Relaxed structures from a DFT study of CH3 adsorbed on bare Mo(110)

They can include metastable forms and reference structures, such as a clean host or a free molecule. Learned potentials proposed many of the starting structures, and made any amorphous part.

A slab (CH3Mo64), relaxed in rev-vdW-DF2 with the first 32 atoms held:
68
Lattice="10.9054 0 0 -3.6351 10.2817 0 0 0 24.0312" pbc="T T F"
Mo 0.909 1.286 5.007
Mo 3.635 1.286 5.007
Mo 6.361 1.286 5.007
Mo 9.088 1.286 5.007
Mo 0 3.856 5.007
Mo 2.727 3.856 5.007
Mo 5.453 3.856 5.007
Mo 8.179 3.856 5.007
Mo -0.909 6.426 5.007
Mo 1.817 6.426 5.007
Mo 4.544 6.426 5.007
Mo 7.27 6.426 5.007
Mo -1.817 8.997 5.007
Mo 0.909 8.997 5.007
Mo 3.635 8.997 5.007
Mo 6.361 8.997 5.007
Mo 0 0 7.232
Mo 2.727 0 7.232
Mo 5.453 0 7.232
Mo 8.179 0 7.232
Mo -0.909 2.57 7.232
Mo 1.817 2.57 7.232
Mo 4.544 2.57 7.232
Mo 7.27 2.57 7.232
Mo -1.817 5.141 7.232
Mo 0.909 5.141 7.232
Mo 3.635 5.141 7.232
Mo 6.361 5.141 7.232
Mo -2.727 7.711 7.232
Mo 0 7.711 7.232
Mo 2.727 7.711 7.232
Mo 5.453 7.711 7.232
Mo 0.911 1.284 9.457
Mo 3.636 1.283 9.465
Mo 6.348 1.28 9.454
Mo 9.082 1.292 9.475
Mo 5.452 3.85 9.466
Mo -0.009 3.859 9.475
Mo 2.726 3.854 9.46
Mo 8.181 3.854 9.466
Mo -0.909 6.441 9.453
Mo 1.816 6.425 9.468
Mo 4.54 6.429 9.458
Mo 7.276 6.428 9.467
Mo -1.816 8.996 9.465
Mo 0.91 8.996 9.469
Mo 3.636 8.998 9.468
Mo 6.363 8.997 9.46
Mo 2.725 0.001 11.592
Mo 5.458 0.013 11.601
Mo 10.9 0.001 11.596
Mo -0.874 2.546 11.633
Mo 1.814 2.575 11.596
Mo 4.566 2.579 11.602
Mo 7.276 2.607 11.638
Mo 0.917 5.138 11.591
Mo 3.63 5.141 11.606
Mo 9.056 5.123 11.638
Mo 6.296 5.187 11.585
Mo -0.011 7.702 11.601
Mo 2.719 7.716 11.598
Mo 5.45 7.715 11.606
Mo 8.179 7.688 11.602
Mo 4.55 10.274 11.591
C 8.798 3.418 13.348
H 7.82 3.019 13.747
H 8.847 4.472 13.747
H 9.581 2.864 13.921

A slab (CH3Mo64), relaxed in vdW-DF2 with the first 32 atoms held:
68
Lattice="11.1831 0 0 -3.7277 10.5435 0 0 0 24.6432" pbc="T T F"
Mo 0.932 1.318 5.134
Mo 3.727 1.318 5.134
Mo 6.523 1.318 5.134
Mo 9.319 1.318 5.134
Mo 0 3.954 5.134
Mo 2.796 3.954 5.134
Mo 5.592 3.954 5.134
Mo 8.387 3.954 5.134
Mo -0.932 6.59 5.134
Mo 1.864 6.59 5.134
Mo 4.66 6.59 5.134
Mo 7.456 6.59 5.134
Mo -1.864 9.226 5.134
Mo 0.932 9.226 5.134
Mo 3.727 9.226 5.134
Mo 6.523 9.226 5.134
Mo 0 0 7.417
Mo 2.796 0 7.417
Mo 5.592 0 7.417
Mo 8.387 0 7.417
Mo -0.932 2.636 7.417
Mo 1.864 2.636 7.417
Mo 4.66 2.636 7.417
Mo 7.456 2.636 7.417
Mo -1.864 5.272 7.417
Mo 0.932 5.272 7.417
Mo 3.727 5.272 7.417
Mo 6.523 5.272 7.417
Mo -2.796 7.907 7.417
Mo 0 7.907 7.417
Mo 2.796 7.907 7.417
Mo 5.592 7.907 7.417
Mo 0.931 1.318 9.702
Mo 3.729 1.316 9.71
Mo 6.511 1.315 9.703
Mo 9.315 1.325 9.72
Mo 5.591 3.947 9.709
Mo -0.008 3.955 9.72
Mo 2.796 3.951 9.705
Mo 8.391 3.951 9.718
Mo -0.934 6.603 9.702
Mo 1.863 6.588 9.712
Mo 4.655 6.592 9.702
Mo 7.461 6.592 9.71
Mo -1.861 9.225 9.71
Mo 0.934 9.224 9.713
Mo 3.728 9.227 9.712
Mo 6.526 9.226 9.705
Mo 2.792 0.003 11.889
Mo 5.595 0.008 11.899
Mo 11.173 0.006 11.89
Mo -0.904 2.616 11.939
Mo 1.854 2.643 11.89
Mo 4.686 2.642 11.897
Mo 7.453 2.669 11.934
Mo 0.945 5.272 11.883
Mo 3.725 5.27 11.902
Mo 6.461 5.316 11.879
Mo 9.288 5.263 11.934
Mo -0.006 7.902 11.899
Mo 2.787 7.913 11.897
Mo 5.592 7.91 11.902
Mo 8.391 7.881 11.897
Mo 4.664 10.53 11.883
C 9.076 3.467 13.782
H 8.096 3.082 14.137
H 9.111 4.519 14.137
H 9.832 2.933 14.378

A slab (CH3Mo64), relaxed in RPBE with the first 32 atoms held:
68
Lattice="10.9969 0 0 -3.6656 10.3679 0 0 0 24.2328" pbc="T T F"
Mo 0.917 1.297 5.049
Mo 3.665 1.297 5.049
Mo 6.415 1.297 5.049
Mo 9.164 1.297 5.049
Mo 0 3.888 5.049
Mo 2.749 3.888 5.049
Mo 5.499 3.888 5.049
Mo 8.247 3.888 5.049
Mo -0.917 6.48 5.049
Mo 1.833 6.48 5.049
Mo 4.582 6.48 5.049
Mo 7.331 6.48 5.049
Mo -1.833 9.072 5.049
Mo 0.917 9.072 5.049
Mo 3.665 9.072 5.049
Mo 6.415 9.072 5.049
Mo 0 0 7.293
Mo 2.749 0 7.293
Mo 5.499 0 7.293
Mo 8.247 0 7.293
Mo -0.917 2.592 7.293
Mo 1.833 2.592 7.293
Mo 4.582 2.592 7.293
Mo 7.331 2.592 7.293
Mo -1.833 5.184 7.293
Mo 0.917 5.184 7.293
Mo 3.665 5.184 7.293
Mo 6.415 5.184 7.293
Mo -2.749 7.776 7.293
Mo 0 7.776 7.293
Mo 2.749 7.776 7.293
Mo 5.499 7.776 7.293
Mo 0.916 1.296 9.542
Mo 3.667 1.294 9.548
Mo 6.401 1.29 9.537
Mo 2.749 3.886 9.543
Mo 5.498 3.882 9.549
Mo -0.916 6.495 9.537
Mo 4.579 6.482 9.541
Mo 7.337 6.482 9.55
Mo -1.831 9.071 9.548
Mo 6.417 9.073 9.543
Mo 9.159 1.302 9.558
Mo -0.008 3.891 9.558
Mo 8.251 3.886 9.55
Mo 1.832 6.479 9.55
Mo 0.917 9.071 9.552
Mo 3.666 9.073 9.55
Mo 2.748 0.001 11.686
Mo 5.503 0.012 11.694
Mo 10.989 0.004 11.689
Mo -0.893 2.575 11.736
Mo 1.826 2.598 11.688
Mo 4.606 2.6 11.695
Mo 7.342 2.628 11.733
Mo 0.927 5.179 11.684
Mo 3.663 5.184 11.699
Mo 6.352 5.228 11.68
Mo 9.134 5.162 11.733
Mo -0.01 7.768 11.694
Mo 2.743 7.78 11.692
Mo 5.497 7.778 11.699
Mo 8.248 7.751 11.695
Mo 4.59 10.358 11.684
C 8.881 3.44 13.496
H 7.899 3.047 13.88
H 8.923 4.497 13.88
H 9.653 2.894 14.083
